Relaxed structures from a DFT study of a Si dangling bond (backed by three N) near the interface of Si3N4 on the polar faces of Al0.25Ga0.75N

They can include metastable forms and reference structures, such as a clean host or a free molecule. Learned potentials proposed many of the starting structures, and made any amorphous part.

A reaction's end (Al20FGa55H22N146Si50), relaxed in HSE06:
294
Lattice="11.4786 0 0 -0.4415 11.4701 0 -0.3003 -0.2072 23.7841" pbc="T T T"
H 7.303 10.308 0.022
N 10.198 1.206 0.473
N 0.044 6.636 0.542
N 9.174 4.414 0.68
N 6.991 1.984 0.801
N 3.831 2.718 0.834
N 0.751 3.527 0.838
N 6.09 5.03 0.767
N 2.125 8.903 0.846
N 10.564 9.684 0.829
N 4.305 11.08 0.77
N 8.306 7.375 0.924
N 5.245 8.045 0.916
N 1.637 0.419 0.957
N 3.101 5.81 0.964
N 7.472 10.423 1.009
Ga 8.743 2.502 1.243
Ga 10.142 7.862 1.336
Al 9.253 10.972 1.319
Ga 6.539 0.277 1.42
Ga 3.363 0.896 1.436
Al 0.406 1.682 1.355
Ga 5.687 3.194 1.398
Ga 10.952 4.877 1.396
Ga 7.833 5.576 1.445
Ga 1.791 7.055 1.378
Al 0.84 10.192 1.422
Ga 2.579 4.098 1.458
Al 4.764 6.271 1.455
Ga 6.988 8.635 1.548
Ga 3.902 9.333 1.495
N 9.229 10.939 3.236
N 0.359 1.758 3.271
N 8.793 2.518 3.252
N 10.965 4.849 3.309
N 10.103 7.843 3.295
N 0.863 10.077 3.329
N 6.528 0.206 3.369
N 3.495 0.957 3.382
N 5.662 3.323 3.357
N 2.576 4.056 3.405
N 7.827 5.549 3.368
N 4.828 6.331 3.375
N 1.735 7.115 3.373
N 3.899 9.323 3.42
N 6.949 8.615 3.454
Ga 1.688 0.448 3.914
Ga 10.099 1.244 3.939
Ga 6.999 2.014 3.925
Ga 9.204 4.288 3.95
Al 3.043 5.831 3.919
Ga 10.548 9.649 3.93
Ga 3.904 2.756 3.987
Ga 0.804 3.522 3.963
Al 6.089 5.057 3.974
Ga -0.032 6.61 3.992
Ga 8.332 7.343 3.978
Al 5.217 8.08 4.015
Al 2.141 8.856 3.997
Ga 7.455 10.437 3.969
Ga 4.347 11.145 4.034
N 3.001 5.843 5.847
N 1.696 0.46 5.888
N 10.098 1.226 5.892
N 6.989 1.958 5.898
N 3.897 2.75 5.929
N 0.777 3.544 5.917
N 9.253 4.3 5.899
N 6.109 5.043 5.859
N -0.029 6.559 5.941
N 8.336 7.361 5.913
N 5.194 8.129 5.894
N 2.166 8.853 5.898
N 10.537 9.651 5.88
N 7.424 10.455 5.92
N 4.371 11.129 5.984
Al 6.55 0.212 6.53
Ga 8.763 2.497 6.509
Ga 5.67 3.258 6.53
Ga 2.571 4.051 6.518
Al 10.985 4.801 6.519
Ga 7.875 5.558 6.495
Ga 4.775 6.32 6.514
Al 1.725 7.094 6.488
Ga 10.115 7.874 6.531
Ga 6.977 8.645 6.504
Al 3.896 9.365 6.523
Ga 0.833 10.146 6.545
Ga 9.212 10.916 6.541
Ga 3.455 0.963 6.561
Ga 0.387 1.736 6.551
N 6.539 0.214 8.434
N 8.759 2.499 8.45
N 10.995 4.789 8.414
N 7.829 5.552 8.43
N 1.73 7.094 8.377
N 6.947 8.625 8.448
N 3.925 9.328 8.414
N 3.426 0.998 8.523
N 0.419 1.696 8.521
N 5.634 3.282 8.488
N 2.614 4.006 8.479
N 4.829 6.314 8.473
N 10.108 7.91 8.47
N 0.847 10.188 8.518
N 9.212 10.91 8.492
Ga 9.202 4.308 9.021
Al 6.109 5.032 9.048
Ga -0.036 6.603 9.018
Ga 8.316 7.359 9.012
Al 5.225 8.088 9.028
Ga 10.09 1.231 9.102
Ga 6.983 1.996 9.087
Al 3.901 2.755 9.098
Ga 0.845 3.511 9.12
Ga 3.024 5.814 9.086
Ga 2.156 8.855 9.108
Ga 7.428 10.406 9.086
Ga 4.313 11.132 9.064
Al 1.72 0.45 9.162
Ga 10.561 9.691 9.189
N 9.201 4.309 10.942
N 6.131 4.999 10.943
N -0.014 6.643 10.94
N 8.345 7.381 10.918
N 5.212 8.081 10.917
N 10.07 1.288 11.043
N 3.906 2.762 10.998
N 2.967 5.84 11.035
N 4.268 11.044 11.005
N 1.689 0.447 11.083
N 7.039 1.978 11.057
N 0.821 3.49 11.114
N 2.179 8.804 11.076
N 7.43 10.408 11.05
N 10.558 9.751 11.209
Ga 10.976 4.864 11.509
Ga 6.467 0.166 11.595
Al 0.354 1.702 11.637
Al 8.79 2.574 11.565
Ga 5.674 3.227 11.621
Ga 7.869 5.617 11.573
Ga 4.786 6.268 11.555
Ga 10.099 7.895 11.603
Ga 6.985 8.59 11.565
Al 3.927 9.262 11.6
Ga 3.475 0.962 11.702
Al 1.669 7.07 11.675
Ga 2.6 4.052 11.761
Ga 9.132 11.024 11.755
Ga 0.942 10.114 11.863
H 0.243 1.494 13.215
H 3.694 1.118 13.283
N 6.1 0.034 13.43
N 8.954 2.937 13.365
N 10.821 5.196 13.428
N 6.974 8.261 13.45
N 8.098 5.761 13.476
N 5.005 6.094 13.461
N 1.39 7.153 13.548
N 9.989 7.808 13.495
N 2.93 4.273 13.644
N 4.055 8.683 13.555
N 5.563 3.143 13.739
N 9.023 0.007 13.81
N 1.571 9.829 13.815
H -0.003 4.528 13.857
Si 9.179 4.56 13.902
H 4.262 9.615 13.946
H 6.526 3.418 13.964
Si 8.394 7.397 14.008
Si 5.484 7.609 14.042
Si -0.218 6.835 14.114
Si 4.519 4.639 14.186
H 0.466 2.618 14.297
Si 2.378 8.344 14.313
H 9.318 10.982 14.362
Si 5.622 1.361 14.462
Si 6.961 11.203 14.494
Si 8.851 1.739 14.568
N 0.566 3.365 14.992
Si 2.161 3.905 15.113
Si 0.894 10.595 15.113
N 7.271 1.399 15.156
N 1.525 0.795 15.381
N 9.321 4.329 15.546
N 10.672 10.642 15.536
N 3.354 2.75 15.703
N 8.457 7.867 15.71
N 4.659 0.487 15.771
N 10.11 1.83 15.771
N 5.681 7.654 15.758
N 6.578 10.184 15.787
N 4.644 4.845 15.945
N -0.398 6.797 15.869
Si 10.655 3.444 16.025
N 2.8 8.045 16.007
Si -0.098 0.796 16.14
Si 3.017 1.183 16.139
H 6.076 5.144 16.138
F 7.041 4.956 16.184
H 8.978 5.017 16.192
N 1.914 5.254 16.24
Si 7.031 8.596 16.295
Si 4.362 7.937 16.746
Si 9.787 7.58 16.751
N 1.278 10.019 16.753
Si 5.264 10.876 16.778
H 6.397 2.1 16.939
Si 4.485 3.336 16.859
Si 0.462 5.752 17.007
Si 3.379 5.409 17.073
Si -0.372 10.193 17.156
N 4.234 9.583 17.374
N 11.073 4.206 17.478
Si 2.502 9.162 17.451
N 5.656 2.373 17.589
N 2.583 1.366 17.786
N 10.288 8.914 17.795
N -0.149 0.312 17.864
H 6.707 6.241 17.909
N 6.834 0.135 18.035
N 9.377 6.439 17.956
N 4.033 6.706 17.95
N 7.081 8.787 18.012
N 3.454 4.015 18.064
H 2.036 0.621 18.19
N 0.59 6.747 18.443
H 8.745 2.144 18.503
Si 7.913 6.03 18.704
Si 7.361 10.375 18.736
Si 2.65 2.732 18.808
Si 10.045 3.902 18.903
Si 5.892 1.29 19.014
N 9.638 2.218 18.98
N 8.334 4.447 19.201
Si 10.553 6.524 19.233
N 2.102 8.848 19.187
Si 10.358 0.694 19.278
N 8.97 10.684 19.358
Si 10.102 9.308 19.492
Si 6.509 8.129 19.577
Si 4.265 6.289 19.676
N 4.973 -0.055 19.812
N 1.284 3.035 19.835
Si 1.591 7.27 19.79
N 10.914 4.987 19.938
N 3.803 2.304 19.982
N 5.411 4.915 20.031
N 2.553 5.868 20.125
N 4.893 7.933 20.113
N 6.385 2.492 20.228
N 7.51 6.89 20.167
N 9.902 7.788 20.183
N 6.637 9.763 20.177
Si 7.095 4.06 20.3
N 2.133 0.327 20.361
N -0.029 9.901 20.439
Si 1.715 10.069 20.425
Si 1.109 4.666 20.47
Si 4.883 3.377 20.616
Si 3.765 0.74 20.658
Si 4.785 9.749 20.653
Si 1.12 1.604 20.914
N 10.982 0.944 21.002
H -0.386 10.711 20.957
N 0.696 7.371 21.409
Si 8.706 7.407 21.351
H 0.149 8.229 21.357
N 3.14 9.896 21.517
Si 7.264 10.113 21.772
N 8.363 0.301 22.016
N 7.344 4.328 22.038
N 0.769 4.834 22.185
N 9.547 6.045 22.23
N 8.226 8.787 22.197
N 4.063 0.946 22.334
H 7.556 0.855 22.319
N 4.503 3.649 22.272
N 5.53 10.158 22.256
Si 9.805 1.266 22.378
N 1.663 2.301 22.4
N 10.105 3.044 22.386
H 5.459 6.143 22.397
Si -0.166 6.246 22.503
Si 8.955 4.417 22.692
Si 5.76 4.753 22.796
Si 4.05 10.834 22.805
Si 3.417 2.417 22.898
Si 0.364 3.355 22.899
H 1.893 8.682 23.61
H 10.206 9.459 23.592
H 7.951 7.327 23.7
H 4.975 7.888 23.681

A reaction's end (Al20FGa55H22N146Si50), relaxed in HSE06:
294
Lattice="11.4786 0 0 -0.4415 11.4701 0 -0.3003 -0.2072 23.7841" pbc="T T T"
H 7.291 10.329 0.014
N 10.2 1.198 0.482
N 0.034 6.63 0.529
N 9.179 4.405 0.684
N 6.996 1.977 0.801
N 3.84 2.712 0.833
N 0.752 3.516 0.846
N 6.085 5.024 0.774
N 2.123 8.898 0.843
N 10.562 9.68 0.824
N 4.31 11.072 0.764
N 8.305 7.37 0.911
N 5.243 8.038 0.914
N 1.638 0.413 0.958
N 3.099 5.804 0.965
N 7.472 10.418 1.002
Ga 8.747 2.495 1.249
Ga 10.138 7.856 1.331
Al 9.251 10.967 1.32
Ga 6.54 0.271 1.423
Ga 3.367 0.889 1.432
Al 0.407 1.674 1.363
Ga 5.692 3.186 1.403
Ga 10.955 4.871 1.397
Ga 7.835 5.573 1.44
Ga 1.785 7.048 1.371
Al 0.839 10.187 1.423
Ga 2.582 4.091 1.458
Al 4.761 6.268 1.459
Ga 6.988 8.628 1.538
Ga 3.901 9.328 1.492
N 9.227 10.935 3.235
N 0.358 1.753 3.276
N 8.793 2.514 3.255
N 10.965 4.846 3.309
N 10.101 7.84 3.291
N 0.861 10.073 3.329
N 6.527 0.203 3.37
N 3.495 0.953 3.38
N 5.663 3.319 3.359
N 2.577 4.052 3.405
N 7.826 5.546 3.364
N 4.826 6.328 3.377
N 1.732 7.111 3.368
N 6.948 8.612 3.447
N 3.897 9.32 3.418
Ga 1.688 0.444 3.915
Ga 10.098 1.24 3.942
Ga 6.999 2.01 3.929
Al 3.04 5.828 3.918
Ga 10.546 9.645 3.93
Ga 3.904 2.752 3.988
Ga 0.804 3.519 3.964
Ga 9.203 4.286 3.95
Al 6.089 5.055 3.974
Ga -0.034 6.608 3.991
Ga 8.33 7.341 3.976
Al 5.216 8.078 4.013
Al 2.139 8.852 3.995
Ga 7.453 10.432 3.969
Ga 4.345 11.141 4.034
N 2.998 5.842 5.846
N 1.694 0.459 5.888
N 10.096 1.226 5.894
N 6.987 1.957 5.901
N 3.895 2.749 5.929
N 0.774 3.543 5.918
N 9.251 4.3 5.899
N 6.107 5.042 5.859
N -0.033 6.559 5.941
N 8.334 7.36 5.912
N 5.192 8.129 5.892
N 2.164 8.851 5.896
N 10.534 9.65 5.88
N 7.422 10.454 5.92
N 4.369 11.128 5.984
Al 6.548 0.212 6.531
Ga 8.761 2.498 6.511
Ga 5.668 3.258 6.531
Ga 2.569 4.051 6.519
Al 10.982 4.801 6.521
Ga 7.872 5.558 6.497
Ga 4.773 6.32 6.513
Al 1.721 7.093 6.488
Ga 10.111 7.873 6.532
Ga 6.975 8.643 6.505
Al 3.894 9.364 6.521
Ga 0.831 10.145 6.544
Ga 9.209 10.915 6.542
Ga 3.453 0.963 6.561
Ga 0.385 1.736 6.553
N 6.536 0.217 8.435
N 10.99 4.79 8.415
N 7.825 5.554 8.432
N 1.725 7.095 8.378
N 6.944 8.627 8.448
N 3.922 9.329 8.411
N 3.422 1.001 8.521
N 0.415 1.7 8.521
N 8.756 2.502 8.452
N 5.63 3.285 8.489
N 2.61 4.008 8.479
N 4.826 6.316 8.472
N 10.102 7.91 8.473
N 0.844 10.19 8.516
N 9.208 10.913 8.493
Ga 9.198 4.311 9.026
Ga -0.041 6.603 9.021
Ga 8.311 7.359 9.017
Al 5.222 8.09 9.028
Ga 10.086 1.235 9.103
Ga 6.979 2.002 9.089
Al 3.897 2.758 9.1
Ga 0.842 3.514 9.125
Al 6.104 5.034 9.051
Ga 3.02 5.815 9.087
Ga 2.152 8.857 9.105
Ga 7.424 10.409 9.086
Ga 4.309 11.134 9.062
Al 1.715 0.453 9.16
Ga 10.557 9.693 9.188
N 9.194 4.315 10.949
N 6.124 5.004 10.946
N -0.022 6.642 10.943
N 8.338 7.382 10.926
N 5.21 8.086 10.916
N 10.066 1.295 11.044
N 3.901 2.766 10.998
N 2.962 5.843 11.033
N 4.262 11.049 11.001
N 1.682 0.452 11.079
N 7.036 1.988 11.059
N 0.817 3.495 11.121
N 2.175 8.808 11.072
N 7.425 10.414 11.052
N 10.552 9.755 11.206
Ga 10.968 4.865 11.521
Ga 6.459 0.177 11.587
Al 0.351 1.706 11.639
Al 8.787 2.579 11.571
Ga 5.665 3.234 11.629
Ga 7.859 5.619 11.582
Ga 4.779 6.275 11.559
Ga 10.095 7.899 11.601
Ga 6.98 8.596 11.569
Al 3.924 9.267 11.595
Ga 3.468 0.967 11.702
Al 1.664 7.073 11.667
Ga 2.6 4.057 11.773
Ga 9.128 11.031 11.752
Ga 0.937 10.12 11.858
H 0.237 1.492 13.216
H 3.677 1.123 13.282
N 6.088 0.06 13.419
N 8.961 2.944 13.373
N 10.803 5.199 13.447
N 8.078 5.759 13.497
N 4.997 6.112 13.459
N 1.383 7.163 13.536
N 9.983 7.808 13.492
N 6.974 8.27 13.458
N 4.052 8.698 13.548
N 2.936 4.28 13.649
N 5.561 3.159 13.741
N 9.017 0.018 13.805
N 1.561 9.841 13.803
H -0.016 4.531 13.873
Si 9.164 4.562 13.922
H 4.254 9.63 13.941
H 6.528 3.421 13.955
Si 8.391 7.4 14.008
Si 5.479 7.619 14.046
Si -0.219 6.84 14.109
Si 4.527 4.666 14.219
H 0.434 2.631 14.301
Si 2.37 8.357 14.295
H 9.306 10.988 14.359
Si 5.61 1.381 14.462
Si 6.949 11.229 14.476
Si 8.848 1.742 14.572
N 0.544 3.376 14.998
N 7.265 1.417 15.149
Si 2.158 3.899 15.11
Si 0.893 10.605 15.108
N 1.525 0.804 15.385
N 10.67 10.648 15.534
N 9.225 4.304 15.583
N 3.36 2.752 15.707
N 8.459 7.855 15.715
N 4.66 0.491 15.771
N 10.101 1.83 15.781
N 5.679 7.681 15.764
N 6.57 10.21 15.761
N -0.396 6.792 15.86
Si 10.623 3.45 16.036
N 4.649 4.865 15.952
N 2.784 8.061 15.981
Si -0.096 0.802 16.145
Si 3.022 1.19 16.144
H 8.956 5.047 16.206
N 1.905 5.251 16.222
Si 7.042 8.639 16.26
Si 4.331 7.942 16.719
N 1.278 10.018 16.744
Si 4.511 3.372 16.847
Si 9.802 7.577 16.751
Si 5.265 10.883 16.774
H 6.402 2.098 16.938
Si 3.371 5.403 17.049
Si 0.472 5.753 17
Si -0.368 10.188 17.149
F 7.174 5.414 17.404
N 4.234 9.582 17.367
N 11.085 4.199 17.481
Si 2.499 9.165 17.452
N 5.663 2.384 17.585
N 2.582 1.359 17.789
N 10.296 8.909 17.794
N -0.131 0.298 17.867
H 6.325 7.05 17.912
N 6.841 0.149 18.031
N 9.466 6.413 17.957
N 3.897 6.734 17.957
N 7.138 8.85 17.97
N 3.457 4.021 18.062
H 2.009 0.627 18.178
H 5.725 6.698 18.176
N 0.637 6.76 18.427
H 8.767 2.159 18.641
Si 8.06 5.854 18.659
Si 7.379 10.4 18.736
Si 2.669 2.728 18.801
Si 5.888 1.297 19.007
N 9.715 2.192 18.998
Si 10.161 3.856 18.961
Si 10.62 6.526 19.243
N 2.112 8.857 19.19
Si 10.399 0.663 19.294
N 8.481 4.39 19.367
N 8.988 10.679 19.377
Si 6.51 8.111 19.479
Si 10.11 9.296 19.493
Si 4.242 6.287 19.695
N 4.986 -0.067 19.808
Si 1.618 7.272 19.785
N 1.314 3.027 19.854
N 11.011 4.996 19.942
N 3.841 2.29 19.958
N 5.421 4.919 20.018
N 7.51 6.825 19.998
N 4.908 7.929 20.096
N 6.645 9.737 20.15
N 6.406 2.493 20.228
N 2.568 5.865 20.172
N 9.905 7.772 20.175
Si 7.135 4.041 20.344
N 2.148 0.322 20.366
N -0.02 9.886 20.442
Si 1.725 10.066 20.43
Si 1.171 4.662 20.506
Si 4.9 3.381 20.602
Si 4.799 9.729 20.641
Si 3.784 0.732 20.652
Si 1.141 1.592 20.929
N 11.01 0.917 21.026
H -0.38 10.688 20.973
Si 8.679 7.335 21.282
H 0.152 8.219 21.35
N 0.697 7.359 21.396
N 3.15 9.883 21.517
Si 7.261 10.054 21.752
N 8.392 0.237 22.033
N 7.337 4.322 22.069
N 0.788 4.824 22.211
N 9.544 6.006 22.195
N 8.163 8.68 22.153
N 5.539 10.139 22.247
N 4.08 0.939 22.329
N 4.504 3.645 22.26
H 7.59 0.769 22.387
Si 9.821 1.236 22.387
N 1.678 2.293 22.412
N 10.111 3.022 22.387
H 5.454 6.136 22.4
Si -0.17 6.231 22.489
Si 8.961 4.394 22.697
Si 5.751 4.748 22.807
Si 4.061 10.821 22.796
Si 3.431 2.408 22.898
Si 0.372 3.342 22.908
H 1.891 8.681 23.608
H 10.224 9.456 23.587
H 7.953 7.334 23.685
H 4.972 7.88 23.679

A reaction's end (Al20FGa55H20N146Si50), relaxed in HSE06:
292
Lattice="11.4786 0 0 -0.4415 11.4701 0 -0.3003 -0.2072 23.7841" pbc="T T T"
H 7.291 10.318 0.018
N 10.198 1.203 0.473
N 0.039 6.633 0.531
N 9.175 4.411 0.678
N 6.991 1.981 0.799
N 3.832 2.714 0.832
N 0.751 3.523 0.836
N 6.088 5.027 0.765
N 2.122 8.901 0.844
N 10.562 9.683 0.826
N 4.305 11.076 0.768
N 8.304 7.373 0.917
N 5.243 8.042 0.914
N 1.636 0.417 0.956
N 3.099 5.807 0.962
N 7.47 10.421 1.004
Ga 8.743 2.499 1.243
Ga 10.139 7.859 1.332
Al 9.25 10.971 1.317
Ga 6.538 0.275 1.421
Ga 3.362 0.893 1.434
Al 0.405 1.679 1.356
Ga 5.687 3.191 1.397
Ga 10.953 4.874 1.393
Ga 7.833 5.574 1.441
Ga 1.787 7.052 1.373
Al 0.838 10.191 1.422
Ga 2.579 4.095 1.457
Al 4.763 6.269 1.454
Ga 6.987 8.632 1.543
Ga 3.9 9.33 1.494
N 9.226 10.938 3.234
N 0.357 1.757 3.271
N 8.791 2.516 3.251
N 10.963 4.848 3.306
N 10.101 7.842 3.292
N 0.86 10.076 3.329
N 6.526 0.205 3.369
N 3.493 0.955 3.381
N 5.661 3.322 3.355
N 2.574 4.055 3.403
N 7.825 5.548 3.364
N 4.825 6.329 3.374
N 1.731 7.113 3.369
N 3.896 9.322 3.419
N 6.947 8.614 3.45
Ga 1.686 0.447 3.915
Ga 10.097 1.243 3.94
Ga 6.997 2.013 3.926
Ga 9.202 4.287 3.949
Al 3.04 5.83 3.918
Ga 10.545 9.648 3.93
Ga 3.902 2.755 3.987
Ga 0.802 3.521 3.963
Al 6.087 5.056 3.973
Ga -0.035 6.608 3.991
Ga 8.329 7.342 3.976
Al 5.215 8.079 4.013
Al 2.138 8.854 3.996
Ga 7.452 10.435 3.968
Ga 4.344 11.144 4.034
N 2.997 5.843 5.846
N 1.693 0.461 5.888
N 10.095 1.227 5.892
N 6.987 1.958 5.898
N 3.893 2.75 5.928
N 0.773 3.544 5.917
N 9.25 4.3 5.898
N 6.106 5.042 5.858
N -0.033 6.558 5.94
N 8.334 7.36 5.912
N 5.191 8.129 5.892
N 2.163 8.852 5.897
N 10.534 9.651 5.88
N 7.421 10.455 5.919
N 4.367 11.129 5.983
Al 6.547 0.213 6.53
Ga 8.76 2.498 6.511
Ga 5.667 3.258 6.531
Ga 2.568 4.051 6.519
Al 10.981 4.801 6.521
Ga 7.872 5.557 6.496
Ga 4.772 6.319 6.513
Al 1.72 7.093 6.488
Ga 10.111 7.873 6.532
Ga 6.975 8.644 6.503
Al 3.893 9.364 6.521
Ga 0.83 10.146 6.545
Ga 9.209 10.916 6.542
Ga 3.451 0.964 6.561
Ga 0.384 1.737 6.554
N 6.535 0.215 8.434
N 10.989 4.789 8.417
N 7.825 5.552 8.431
N 1.724 7.094 8.378
N 6.944 8.625 8.447
N 3.92 9.328 8.411
N 3.421 1 8.523
N 0.415 1.699 8.524
N 8.755 2.501 8.452
N 5.63 3.283 8.488
N 2.609 4.007 8.479
N 4.825 6.314 8.472
N 10.104 7.91 8.473
N 0.844 10.19 8.517
N 9.209 10.913 8.493
Ga 9.197 4.309 9.027
Al 6.104 5.032 9.049
Ga -0.041 6.601 9.023
Ga 8.312 7.358 9.014
Al 5.221 8.088 9.026
Ga 10.086 1.234 9.106
Ga 6.979 1.998 9.09
Al 3.896 2.757 9.1
Ga 0.841 3.515 9.127
Ga 3.019 5.814 9.087
Ga 2.151 8.856 9.106
Ga 7.425 10.408 9.084
Ga 4.309 11.133 9.062
Al 1.715 0.452 9.164
Ga 10.557 9.692 9.189
N 6.125 4.999 10.942
N -0.022 6.64 10.947
N 8.34 7.379 10.922
N 5.209 8.084 10.913
N 10.065 1.294 11.049
N 3.9 2.764 10.999
N 9.193 4.312 10.951
N 2.961 5.841 11.033
N 7.427 10.41 11.047
N 4.263 11.046 11.002
N 1.683 0.451 11.086
N 7.035 1.98 11.06
N 0.816 3.496 11.123
N 2.173 8.806 11.073
N 10.553 9.753 11.208
Ga 10.965 4.864 11.524
Ga 6.462 0.167 11.592
Al 0.351 1.707 11.643
Al 8.784 2.578 11.575
Ga 5.666 3.228 11.627
Ga 7.858 5.618 11.581
Ga 4.779 6.271 11.553
Ga 10.094 7.898 11.601
Ga 6.98 8.594 11.562
Al 3.922 9.263 11.596
Ga 3.472 0.965 11.702
Al 1.665 7.071 11.672
Ga 2.6 4.056 11.777
Ga 9.128 11.027 11.752
Ga 0.938 10.117 11.863
H 0.235 1.506 13.222
H 3.702 1.119 13.284
N 6.094 0.028 13.425
N 8.944 2.944 13.381
N 5.002 6.105 13.449
N 6.973 8.274 13.447
N 10.794 5.197 13.452
N 8.074 5.764 13.495
N 1.383 7.157 13.544
N 9.982 7.81 13.494
N 4.047 8.69 13.544
N 5.566 3.142 13.731
N 2.942 4.277 13.653
N 9.018 0.007 13.807
N 1.564 9.833 13.811
H 6.535 3.399 13.946
H -0.02 4.533 13.875
Si 9.151 4.564 13.928
H 4.254 9.622 13.938
Si 8.387 7.407 14.006
Si 5.478 7.617 14.034
Si -0.222 6.839 14.112
Si 4.54 4.656 14.21
H 0.447 2.647 14.306
Si 2.375 8.349 14.308
H 9.315 10.984 14.359
Si 5.61 1.358 14.455
Si 6.954 11.198 14.489
Si 8.842 1.729 14.568
N 0.552 3.388 15.008
Si 2.171 3.906 15.121
Si 0.895 10.606 15.11
N 7.262 1.395 15.151
N 1.526 0.806 15.382
N 10.671 10.654 15.532
N 9.205 4.315 15.594
N 3.366 2.746 15.707
N 5.672 7.675 15.739
N 8.457 7.856 15.713
N 4.659 0.48 15.769
N 10.1 1.839 15.769
N 6.588 10.187 15.788
N 4.678 4.844 15.938
N -0.395 6.79 15.865
Si 10.617 3.46 16.026
N 2.799 8.053 15.999
Si -0.097 0.81 16.137
Si 3.024 1.185 16.144
H 9.021 5.1 16.202
N 1.935 5.256 16.246
Si 7.025 8.591 16.285
Si 9.8 7.585 16.746
Si 4.363 7.934 16.74
N 1.279 10.023 16.748
Si 4.527 3.357 16.839
Si 5.266 10.871 16.774
H 6.407 2.066 16.927
Si 0.487 5.755 17.002
Si 3.425 5.404 17.051
Si -0.37 10.2 17.149
Si 2.506 9.165 17.443
N 4.236 9.582 17.374
N 11.068 4.216 17.469
N 5.681 2.37 17.58
F 6.814 5.983 17.647
N 2.588 1.363 17.788
N 10.295 8.916 17.789
N -0.145 0.314 17.861
N 6.838 0.13 18.031
N 9.416 6.434 17.951
N 4.02 6.717 17.951
N 7.078 8.78 18.001
N 3.489 4.017 18.06
H 2.026 0.629 18.19
N 0.615 6.756 18.433
H 8.754 2.153 18.533
Si 7.992 5.98 18.699
Si 7.364 10.37 18.726
Si 2.674 2.737 18.795
Si 10.089 3.887 18.918
Si 5.897 1.288 19.007
N 9.663 2.212 18.982
N 8.381 4.428 19.237
Si 10.591 6.525 19.234
N 2.111 8.852 19.184
Si 10.368 0.684 19.277
N 8.974 10.677 19.354
Si 10.106 9.303 19.487
Si 6.499 8.135 19.557
Si 4.274 6.281 19.665
N 4.978 -0.061 19.81
N 1.304 3.036 19.83
Si 1.614 7.27 19.783
N 10.952 4.989 19.934
N 3.819 2.298 19.975
N 5.424 4.91 20.038
N 2.568 5.864 20.133
N 7.498 6.869 20.089
N 4.897 7.928 20.115
N 6.397 2.487 20.226
N 9.899 7.779 20.173
N 6.639 9.759 20.167
Si 7.104 4.053 20.307
N 2.138 0.324 20.359
N -0.027 9.894 20.437
Si 1.718 10.068 20.422
Si 1.141 4.665 20.476
Si 4.893 3.372 20.615
Si 4.783 9.745 20.649
Si 3.771 0.737 20.653
Si 1.129 1.603 20.908
N 10.991 0.937 21.001
H -0.384 10.704 20.955
Si 8.694 7.378 21.32
H 0.154 8.223 21.345
N 0.698 7.363 21.394
N 3.14 9.891 21.517
Si 7.26 10.094 21.765
N 8.375 0.276 22.021
N 7.344 4.325 22.041
N 0.777 4.83 22.188
N 9.543 6.03 22.209
N 8.194 8.742 22.173
H 7.571 0.823 22.343
N 4.066 0.942 22.331
N 4.504 3.644 22.27
N 5.531 10.151 22.251
Si 9.812 1.255 22.377
N 1.667 2.298 22.397
N 10.108 3.036 22.382
H 5.46 6.141 22.397
Si -0.167 6.239 22.491
Si 8.957 4.406 22.69
Si 5.758 4.751 22.795
Si 4.051 10.829 22.802
Si 3.42 2.412 22.896
Si 0.368 3.35 22.897
H 1.891 8.683 23.608
H 10.215 9.459 23.588
H 7.95 7.329 23.692
H 4.973 7.885 23.679
